Relaxed structures from a DFT study of these cases:
- bulk polar (Pca21) Hf0.5Zr0.5O2; ordered alloy, stress-free
- bulk rock-salt TaN; stress-free
- a shorted capacitor of polar (Pca21) Hf0.5Zr0.5O2 (001) between TaN(001) electrodes; 8 cation planes thick, ordered alloy, rock-salt TaN strained to fit the film, abrupt single-domain model

They can include metastable forms, forms that only their symmetry keeps from distorting, and reference structures, such as a clean host or a free molecule. Many lattices were held, and may come from another functional. Learned potentials proposed many of the starting structures, and made any amorphous part.

A periodic stack of film and electrode (16 Hf, 25 N, 64 O, 25 Ta and 16 Zr atoms), relaxed in r2SCAN+rVV10 with its third lattice vector free:
146
Lattice="5.2469 5.0351 0 -5.2438 5.0351 0 1.6565 0.5158 31.7676" pbc="T T T"
Zr -2.666 2.722 0.032
O 0.577 1.67 0.614
O 3.283 5.988 0.652
O 0.635 6.796 0.665
O 1.441 3.935 1.13
O -3.797 4.238 1.097
O -1.336 3.699 1.23
O -1.061 8.697 1.179
Hf 0.155 2.678 2.389
Zr 2.76 4.918 2.374
Hf 0.167 7.636 2.459
Zr -2.5 4.916 2.563
O -3.346 6.687 3.121
O 1.926 6.675 3.133
O -0.704 0.968 3.175
O -0.754 5.988 3.156
O 3.834 3.607 3.699
O 1.188 4.01 3.69
O 1.218 9.025 3.714
O -1.394 3.598 3.759
Hf 5.041 4.981 4.941
Zr 2.438 2.611 4.95
Hf -0.178 4.946 4.98
Zr 2.45 7.615 4.986
O 0.68 1.605 5.708
O -1.946 5.93 5.655
O 3.311 5.937 5.702
O 0.674 6.644 5.691
O 1.373 3.979 6.226
O -1.23 8.624 6.235
O 1.38 9.003 6.235
O -1.222 3.591 6.257
Hf 0.15 2.61 7.502
Zr 2.768 4.95 7.512
Zr -2.478 4.96 7.496
Hf 0.151 7.661 7.491
O 1.905 1.632 8.208
O -0.711 5.97 8.222
O 4.526 5.966 8.247
O 1.903 6.666 8.213
O -1.411 3.6 8.774
O 3.837 3.592 8.776
O 1.191 3.981 8.759
O 1.195 9.017 8.775
Zr 2.438 2.596 10.037
Hf 5.063 4.942 10.034
Hf -0.183 4.957 10.024
Zr 2.443 7.649 10.036
O -1.933 5.937 10.738
O 0.669 1.595 10.762
O 3.328 5.955 10.777
O 0.692 6.636 10.78
O -1.232 3.596 11.301
O 4.025 3.589 11.312
O 1.375 3.972 11.27
O 1.382 9.011 11.315
Hf 0.116 2.604 12.552
Zr -2.458 4.966 12.583
Zr 2.748 4.961 12.553
Hf 0.166 7.652 12.577
O 1.871 1.628 13.236
O -0.715 5.988 13.292
O 1.915 6.657 13.304
O 4.489 6.014 13.45
O -1.407 3.615 13.844
O 3.83 3.626 13.822
O 1.146 3.972 13.757
O 1.207 9.014 13.869
Zr 2.425 2.616 15.025
Hf 5.069 4.885 15.144
Hf -0.166 4.969 15.14
Zr 2.498 7.638 15.114
O -1.942 5.943 15.727
O 0.726 6.692 15.812
O 0.791 1.456 15.981
O 1.485 4.115 16.152
O 3.493 6.045 16.15
O 4.039 3.491 16.338
O -1.179 3.592 16.407
O 1.482 9.007 16.402
Hf -0.608 2.086 17.586
Zr -2.911 5.596 17.588
Zr 2.714 4.39 17.718
Hf 0.464 7.741 17.685
O 1.308 2.585 18.147
O 5.078 4.988 18.103
O 1.825 6.193 18.155
O -1.291 6.797 18.174
N 4.043 7.02 19.787
N -0.062 4.74 19.87
N 2.892 4.14 19.967
N -3.267 5.787 20.028
N 0.616 7.951 19.975
Ta 0.903 2.773 20.173
Ta -1.941 3.958 20.167
Ta 5.121 5.162 20.163
Ta 1.597 5.945 20.2
Ta -1.137 6.613 20.194
Ta 2.738 4.164 22.146
N 2.33 6.294 22.117
Ta 4.209 7.071 22.099
N -1.461 7.374 22.101
N 2.49 8.814 22.142
N 5.029 4.911 22.208
Ta -2.925 5.852 22.217
Ta 0.674 7.724 22.166
N 1.111 2.742 22.266
Ta -0.018 4.703 22.296
Ta -2.05 3.895 24.177
Ta 1.829 5.93 24.177
Ta -1.127 6.908 24.189
N 2.875 3.848 24.335
Ta 4.913 4.664 24.302
N 4.068 6.81 24.272
Ta 0.82 2.898 24.351
N -0.055 4.947 24.431
N -3.139 5.896 24.354
N 1.037 7.95 24.374
N 5.313 5.084 26.304
N 2.947 8.824 26.349
N 2.013 5.846 26.404
N -1.044 6.725 26.422
Ta 4.184 6.959 26.438
N 1.183 2.834 26.488
Ta 3.222 3.837 26.492
Ta -0.205 4.57 26.47
Ta 0.667 8.02 26.517
Ta -3.114 5.874 26.588
Ta 5.147 4.855 28.536
Ta 2.369 5.752 28.469
Ta 2.921 9.138 28.508
Ta 0.609 2.76 28.564
N -0.31 4.821 28.571
Ta -1.337 6.75 28.572
N 0.955 7.665 28.618
N 2.952 3.723 28.721
N 4.009 6.886 28.683
N 1.775 0.924 28.874
O 1.898 5.653 30.441
O 5.121 4.512 30.53
O 2.576 8.955 30.54
O 0.73 3.082 30.552
O -1.004 7.052 30.672
Hf 0.995 7.469 30.793
Zr 2.801 3.71 31.057
Hf 6.661 5.508 31.682
